Relaxed crystal structures

Zr3Cu4Si4 (Immm), relaxed in PBEsol:
{"group": "Immm", "cell": {"a": 12.982, "b": 6.34, "c": 3.903}, "sites": [["Zr", "2d", 0.5, 0, 0.5], ["Zr", "4e", 0.1248, 0, 0], ["Cu", "8n", 0.3304, 0.1917, 0], ["Si", "4f", 0.2158, 0.5, 0], ["Si", "4h", 0, 0.1912, 0.5]]}
